Relaxed surfaces of Tc2P (Pnma)

Miller indices refer to the conventional cell with roughly a = 5.5 Å, b = 2.9 Å, c = 10.0 Å. A slab's termination, or an adsorbate's site, needn't be the most stable one. Unless it was free, the lattice is the bulk crystal's, which may come from another functional.

A (101) slab (12 P and 24 Tc atoms), relaxed in r2SCAN:
36
Lattice="2.9368 0 0 0 11.3569 0 0 0 28.9227" pbc="T T F"
P 2.203 11.209 7.429
Tc 0.734 1.581 8.079
P 2.203 3.665 8.191
Tc 0.734 5.671 8.656
Tc 0.734 10.244 9.094
Tc 2.203 7.926 9.276
Tc 0.734 3.398 10.059
Tc 2.203 1.02 10.21
Tc 2.203 5.581 10.787
P 0.734 7.666 11.022
Tc 2.203 9.86 11.358
P 2.203 2.514 12.03
P 0.734 0.107 12.136
Tc 0.734 4.144 12.773
P 2.203 6.356 13.039
Tc 0.734 8.402 13.287
Tc 0.734 1.627 13.928
Tc 2.203 10.564 14.098
Tc 0.734 6.098 14.824
Tc 2.203 3.678 14.995
Tc 2.203 8.259 15.636
P 0.734 10.305 15.883
Tc 2.203 1.161 16.149
P 2.203 5.198 16.787
P 0.734 2.791 16.892
Tc 0.734 6.802 17.565
P 2.203 8.996 17.9
Tc 0.734 11.08 18.135
Tc 0.734 4.284 18.713
Tc 2.203 1.907 18.863
Tc 0.734 8.736 19.647
Tc 2.203 6.418 19.829
Tc 2.203 10.991 20.267
P 0.734 1.64 20.731
Tc 2.203 3.724 20.844
P 0.734 5.453 21.493

A (101) slab (12 P and 24 Tc atoms), relaxed in r2SCAN with the first 12 atoms held:
36
Lattice="2.9368 0 0 0 11.3569 0 0 0 28.1862" pbc="T T F"
P 2.203 2.522 12.025
P 0.734 0.131 12.093
Tc 0.734 4.156 12.762
P 2.203 6.339 13.052
Tc 0.734 8.41 13.317
Tc 0.734 1.642 13.919
Tc 2.203 10.571 14.094
Tc 0.734 6.091 14.828
Tc 2.203 3.663 15.004
Tc 2.203 8.251 15.605
P 0.734 10.323 15.87
Tc 2.203 1.148 16.161
P 2.203 11.338 7.324
P 0.734 8.252 7.445
Tc 0.734 1.629 8.052
P 2.203 3.718 8.171
Tc 0.734 5.72 8.617
Tc 0.734 10.253 8.951
Tc 2.203 7.93 9.295
Tc 0.734 3.434 10.029
Tc 2.203 1.042 10.177
Tc 2.203 5.621 10.776
P 0.734 7.638 11.134
Tc 2.203 9.87 11.298
P 2.203 5.191 16.793
P 0.734 2.791 16.86
Tc 0.734 6.796 17.586
P 2.203 8.983 17.901
Tc 0.734 11.065 18.135
Tc 0.734 4.283 18.705
Tc 2.203 1.926 18.892
Tc 0.734 8.715 19.656
Tc 2.203 6.304 19.753
Tc 2.203 10.977 20.265
P 0.734 1.649 20.748
Tc 2.203 3.775 20.767

A (013) slab (20 P and 40 Tc atoms), relaxed in r2SCAN:
60
Lattice="5.4885 0 0 0 13.2846 0 0 0 23.693" pbc="T T F"
P 3.674 3.446 7.057
P 4.559 10.088 7.057
P 1.896 6.231 7.349
P 0.848 12.874 7.349
Tc 2.219 1.419 7.428
Tc 0.525 8.061 7.428
Tc 4.269 5.693 7.471
Tc 3.964 12.335 7.471
Tc 5.009 1.674 7.743
Tc 1.193 3.888 7.714
Tc 3.223 8.316 7.743
Tc 1.551 10.53 7.714
Tc 0.66 6.028 9.406
Tc 2.085 12.67 9.406
P 3.371 1.645 9.457
Tc 4.561 3.85 9.48
P 4.862 8.288 9.457
Tc 3.672 10.493 9.48
Tc 1.035 1.955 9.819
P 2.217 4.288 9.768
Tc 1.709 8.597 9.819
P 0.527 10.93 9.768
Tc 3.43 6.478 9.885
Tc 4.803 13.12 9.885
Tc 0.762 4.046 11.596
P 4.926 6.309 11.64
Tc 1.982 10.688 11.596
P 3.307 12.951 11.64
Tc 4.49 1.921 11.702
Tc 3.743 8.564 11.702
Tc 0.999 0.026 11.991
Tc 1.745 6.669 11.991
P 2.182 2.281 12.053
Tc 3.507 4.544 12.097
P 0.562 8.923 12.053
Tc 4.726 11.186 12.097
Tc 0.686 2.112 13.808
Tc 2.058 8.754 13.808
P 4.961 4.302 13.925
Tc 3.779 6.635 13.873
P 3.272 10.945 13.925
Tc 4.454 13.277 13.873
P 2.117 0.302 14.236
Tc 1.817 4.74 14.213
P 0.627 6.945 14.236
Tc 0.928 11.382 14.213
Tc 3.404 2.562 14.287
Tc 4.829 9.205 14.287
Tc 0.479 0.274 15.95
Tc 3.937 4.702 15.979
Tc 2.265 6.916 15.95
Tc 4.295 11.345 15.979
Tc 1.525 2.897 16.222
Tc 1.22 9.539 16.222
Tc 3.269 0.529 16.265
P 4.64 2.359 16.344
Tc 4.963 7.171 16.265
P 3.593 9.001 16.344
P 0.93 5.144 16.636
P 1.815 11.787 16.636

A (210) slab (24 P and 48 Tc atoms), relaxed in r2SCAN:
72
Lattice="8.0389 0 0 0 9.9427 0 0 0 24.8706" pbc="T T F"
P 7.423 1.576 7.243
P 3.404 3.396 7.243
P 5.28 6.252 7.17
P 1.261 8.662 7.17
Tc 2.977 0.524 7.403
Tc 6.996 4.448 7.403
Tc 5.227 2.103 7.539
Tc 1.207 2.868 7.539
Tc 7.404 7.141 7.524
Tc 3.385 7.773 7.524
Tc 1.368 5.559 7.756
Tc 5.388 9.355 7.756
Tc 0.818 0.61 9.143
Tc 4.838 4.362 9.143
P 3.109 6.097 9.29
P 7.128 8.817 9.29
Tc 5.187 7.159 9.413
Tc 1.168 7.755 9.413
P 5.278 1.05 9.526
Tc 3.162 2.111 9.466
Tc 7.182 2.861 9.466
P 1.258 3.921 9.526
Tc 7.345 5.6 9.646
Tc 3.326 9.314 9.646
Tc 6.836 0.611 11.228
Tc 2.817 4.36 11.228
P 0.93 6.014 11.353
Tc 2.985 7.101 11.411
Tc 7.005 7.813 11.411
P 4.949 8.9 11.353
Tc 1.028 2.127 11.454
Tc 5.048 2.844 11.454
P 3.106 1.084 11.552
P 7.126 3.887 11.552
Tc 5.224 5.598 11.623
Tc 1.204 9.316 11.623
Tc 4.689 0.627 13.248
Tc 0.669 4.344 13.248
P 6.806 6.055 13.319
P 2.787 8.859 13.319
Tc 0.846 7.098 13.416
Tc 4.865 7.816 13.416
P 0.944 1.043 13.517
Tc 6.927 2.13 13.46
Tc 2.908 2.841 13.46
P 4.963 3.928 13.517
Tc 3.076 5.582 13.643
Tc 7.096 9.332 13.643
Tc 2.567 0.629 15.225
Tc 6.587 4.342 15.225
P 4.635 6.022 15.345
P 0.615 8.892 15.345
Tc 6.75 7.082 15.405
Tc 2.731 7.832 15.405
Tc 4.725 2.188 15.458
Tc 0.706 2.783 15.458
P 6.803 1.126 15.58
P 2.784 3.845 15.58
Tc 1.055 5.581 15.728
Tc 5.075 9.333 15.728
Tc 0.505 0.587 17.114
Tc 4.525 4.384 17.114
Tc 2.508 2.17 17.347
Tc 6.528 2.802 17.347
Tc 4.686 7.075 17.331
Tc 0.666 7.839 17.331
Tc 6.936 5.495 17.468
Tc 2.916 9.419 17.468
P 2.489 6.547 17.628
P 6.509 8.367 17.628
P 4.632 1.281 17.701
P 0.613 3.69 17.701

A (203) slab (20 P and 40 Tc atoms), relaxed in r2SCAN with the first 24 atoms held:
60
Lattice="2.9368 0 0 0 25.8174 0 0 0 25.6092" pbc="T T F"
Tc 0.734 10.065 11.447
Tc 0.734 14.605 11.513
P 2.203 25.236 11.537
Tc 2.203 21.156 11.629
Tc 0.734 5.444 11.71
P 0.734 18.957 11.749
P 2.203 3.36 11.836
Tc 2.203 16.873 11.874
Tc 0.734 1.161 11.956
P 0.734 22.899 12.048
Tc 2.203 7.712 12.072
Tc 2.203 12.252 12.137
Tc 0.734 3.447 13.627
Tc 0.734 24.724 13.561
Tc 2.203 9.997 13.742
P 2.203 14.077 13.65
Tc 0.734 20.103 13.824
P 0.734 7.799 13.863
P 2.203 18.019 13.949
Tc 2.203 5.714 13.988
Tc 0.734 15.82 14.07
P 0.734 11.74 14.162
Tc 2.203 22.371 14.186
Tc 2.203 1.094 14.251
Tc 0.734 6.51 7.43
P 2.203 21.76 7.504
P 2.203 25.658 7.547
Tc 0.734 1.914 7.64
Tc 0.734 23.579 7.821
Tc 2.203 4.198 7.875
Tc 2.203 8.588 7.996
Tc 0.734 21.13 9.329
P 2.203 10.61 9.404
Tc 0.734 25.727 9.436
P 0.734 4.269 9.643
Tc 2.203 6.472 9.564
P 2.203 14.471 9.648
Tc 2.203 2.194 9.76
Tc 0.734 16.568 9.758
P 0.734 8.294 9.902
Tc 0.734 12.386 9.907
Tc 2.203 18.884 9.968
Tc 2.203 23.422 10.026
P 2.203 3.054 15.628
Tc 0.734 13.56 15.666
Tc 0.734 18.089 15.732
Tc 2.203 24.53 15.762
Tc 0.734 8.961 15.931
Tc 2.203 20.384 15.938
Tc 0.734 4.766 16.09
P 2.203 6.823 16.119
P 0.734 22.432 16.058
P 0.734 0.449 16.162
Tc 2.203 11.268 16.253
Tc 2.203 15.855 16.368
Tc 0.734 7.145 17.867
Tc 2.203 13.424 17.87
Tc 2.203 9.258 18.026
P 0.734 11.368 18.142
P 0.734 15.245 18.203
